Relaxed structures: Fm-3m Al(110) on P-3m1 PdTe2(0001)

5 cells of Al(110) on 4 of PdTe2(0001), with [001] along [11-20]; the film is strained by +2.0% and −0.1% in the plane and −0.6% along its normal. The learned potential PET-MAD placed the film on the substrate, for up to three pairs of terminations. DFT then relaxed up to 6 Å on each side of the interface, with the rest of the substrate held and the rest of the film rigid, and the same atoms of each slab alone.

The interface (Al45Pd12Te24), relaxed in r2SCAN+rVV10:
81
Lattice="4.0557 0 0 0 14.0493 0 0 0 40.32" pbc="T T F"
Te 2.026 1.171 6.935
Te 4.054 4.683 6.935
Te 2.026 8.195 6.935
Te 4.054 11.708 6.935
Pd 4.054 -0.001 8.304
Pd 2.026 3.511 8.304
Pd 4.054 7.024 8.304
Pd 2.026 10.536 8.304
Te 4.053 2.341 9.647
Te 2.025 5.853 9.647
Te 4.053 9.366 9.647
Te 2.025 12.878 9.647
Te 2.028 1.171 12.109
Te 0 4.683 12.109
Te 2.028 8.195 12.109
Te 0 11.708 12.109
Pd 0 0 13.477
Pd 2.028 3.512 13.477
Pd 0 7.025 13.477
Pd 2.028 10.537 13.477
Te 0 2.342 14.844
Te 2.028 5.854 14.844
Te 0 9.366 14.844
Te 2.028 12.879 14.844
Te 2.03 8.197 17.116
Te 0.001 11.76 17.143
Te 2.03 1.195 17.2
Te 0.001 4.683 17.242
Pd 0.002 0 18.539
Pd 0.002 7.022 18.523
Pd 2.029 10.579 18.494
Pd 2.029 3.519 18.636
Te 0.001 9.378 19.772
Te 0.002 2.364 20.07
Te 2.03 5.924 20.135
Te 2.03 12.788 20.128
Al 0.006 12.188 22.136
Al 0.006 6.534 22.175
Al 0.008 0.913 22.398
Al 0.008 3.792 22.396
Al 0.007 9.358 22.416
Al 2.035 7.937 23.643
Al 2.035 10.79 23.633
Al 2.036 2.341 23.686
Al 2.036 5.163 23.688
Al 2.036 13.568 23.669
Al 0.008 6.549 25.111
Al 0.008 12.176 25.105
Al 0.008 0.92 25.174
Al 0.008 3.755 25.179
Al 0.008 9.361 25.164
Al 2.036 2.337 26.539
Al 2.036 7.951 26.529
Al 2.036 10.768 26.531
Al 2.036 13.562 26.547
Al 2.036 5.162 26.551
Al 0.008 0.93 27.97
Al 0.008 3.739 27.97
Al 0.008 6.549 27.97
Al 0.008 9.359 27.97
Al 0.008 12.169 27.97
Al 2.034 2.332 29.401
Al 2.034 5.142 29.401
Al 2.034 7.952 29.401
Al 2.034 10.762 29.401
Al 2.034 13.571 29.401
Al 0.007 0.926 30.755
Al 0.007 3.736 30.755
Al 0.007 6.545 30.755
Al 0.007 9.355 30.755
Al 0.007 12.165 30.755
Al 2.035 2.323 32.225
Al 2.035 5.133 32.225
Al 2.035 7.942 32.225
Al 2.035 10.752 32.225
Al 2.035 13.562 32.225
Al 0.007 0.916 33.514
Al 0.007 3.725 33.514
Al 0.007 6.535 33.514
Al 0.007 9.345 33.514
Al 0.007 12.155 33.514

The strained slab of Fm-3m Al(110) alone (Al45), relaxed in r2SCAN+rVV10:
45
Lattice="4.0557 0 0 0 14.0493 0 0 0 25.6" pbc="T T F"
Al 0.011 0.937 7.147
Al 0.011 3.747 7.147
Al 0.011 6.557 7.147
Al 0.011 9.367 7.147
Al 0.011 12.177 7.147
Al 2.039 2.343 8.457
Al 2.039 5.153 8.457
Al 2.039 7.963 8.457
Al 2.039 10.773 8.457
Al 2.039 13.582 8.457
Al 0.011 0.939 9.943
Al 0.011 3.749 9.943
Al 0.011 6.559 9.943
Al 0.011 9.369 9.943
Al 0.011 12.179 9.943
Al 2.039 2.346 11.343
Al 2.039 5.155 11.343
Al 2.039 7.965 11.343
Al 2.039 10.775 11.343
Al 2.039 13.585 11.343
Al 0.012 0.943 12.794
Al 0.012 3.753 12.794
Al 0.012 6.563 12.794
Al 0.012 9.373 12.794
Al 0.012 12.183 12.794
Al 2.038 2.346 14.226
Al 2.038 5.155 14.226
Al 2.038 7.965 14.226
Al 2.038 10.775 14.226
Al 2.038 13.585 14.226
Al 0.011 0.939 15.58
Al 0.011 3.749 15.58
Al 0.011 6.559 15.58
Al 0.011 9.369 15.58
Al 0.011 12.179 15.58
Al 2.039 2.337 17.05
Al 2.039 5.146 17.05
Al 2.039 7.956 17.05
Al 2.039 10.766 17.05
Al 2.039 13.576 17.05
Al 0.011 0.929 18.339
Al 0.011 3.739 18.339
Al 0.011 6.549 18.339
Al 0.011 9.359 18.339
Al 0.011 12.169 18.339
